Relaxed crystal structures

Ti3NbB4 (Amm2), relaxed in r2SCAN:
{"group": "Amm2", "cell": {"a": 6.139, "b": 3.284, "c": 8.566}, "sites": [["Ti", "2a", 0, 0, 0], ["Ti", "4c", 0.2466, 0, 0.2892], ["Nb", "2b", 0.5, 0, 1.0002], ["B", "2a", 0, 0, 0.7012], ["B", "2b", 0.5, 0, 0.7051], ["B", "4c", 0.2481, 0, 0.5873]]}

Ti2NbPt6 (Immm), relaxed in r2SCAN:
{"group": "Immm", "cell": {"a": 8.455, "b": 8.566, "c": 3.836}, "sites": [["Nb", "2a", 0, 0, 0], ["Ti", "4e", 0.3339, 0, 0], ["Pt", "4g", 0, 0.3386, 0], ["Pt", "8n", 0.3326, 0.3373, 0]]}

TiNbPt3 (I4mm), relaxed in PBEsol:
{"group": "I4mm", "cell": {"a": 2.788, "c": 19.723}, "sites": [["Pt", "2a", 0, 0, 0], ["Ti", "2a", 0, 0, 0.5981], ["Pt", "2a", 0, 0, 0.1914], ["Nb", "2a", 0, 0, 0.3968], ["Pt", "2a", 0, 0, 0.7983]]}

Ti2Nb2Pt5 (I4mm), relaxed in r2SCAN:
{"group": "I4mm", "cell": {"a": 2.805, "c": 35.866}, "sites": [["Pt", "2a", 0, 0, 0], ["Pt", "2a", 0, 0, 0.1056], ["Pt", "2a", 0, 0, 0.2203], ["Pt", "2a", 0, 0, 0.3285], ["Pt", "2a", 0, 0, 0.4403], ["Ti", "2a", 0, 0, 0.5514], ["Ti", "2a", 0, 0, 0.7744], ["Nb", "2a", 0, 0, 0.6629], ["Nb", "2a", 0, 0, 0.8858]]}

TiNbIr3 (I4mm), relaxed in r2SCAN:
{"group": "I4mm", "cell": {"a": 2.896, "c": 18.125}, "sites": [["Ir", "2a", 0, 0, 0], ["Ti", "2a", 0, 0, 0.5928], ["Ir", "2a", 0, 0, 0.18], ["Nb", "2a", 0, 0, 0.391], ["Ir", "2a", 0, 0, 0.7904]]}

Ti4Nb4Pt9 (I4mm), relaxed in PBEsol:
{"group": "I4mm", "cell": {"a": 2.782, "c": 67.561}, "sites": [["Pt", "2a", 0, 0, 0], ["Pt", "2a", 0, 0, 0.0559], ["Pt", "2a", 0, 0, 0.1165], ["Pt", "2a", 0, 0, 0.1738], ["Pt", "2a", 0, 0, 0.2343], ["Pt", "2a", 0, 0, 0.2917], ["Pt", "2a", 0, 0, 0.3522], ["Pt", "2a", 0, 0, 0.4096], ["Pt", "2a", 0, 0, 0.4687], ["Ti", "2a", 0, 0, 0.5274], ["Ti", "2a", 0, 0, 0.6451], ["Ti", "2a", 0, 0, 0.763], ["Ti", "2a", 0, 0, 0.8809], ["Nb", "2a", 0, 0, 0.5862], ["Nb", "2a", 0, 0, 0.7041], ["Nb", "2a", 0, 0, 0.822], ["Nb", "2a", 0, 0, 0.9398]]}
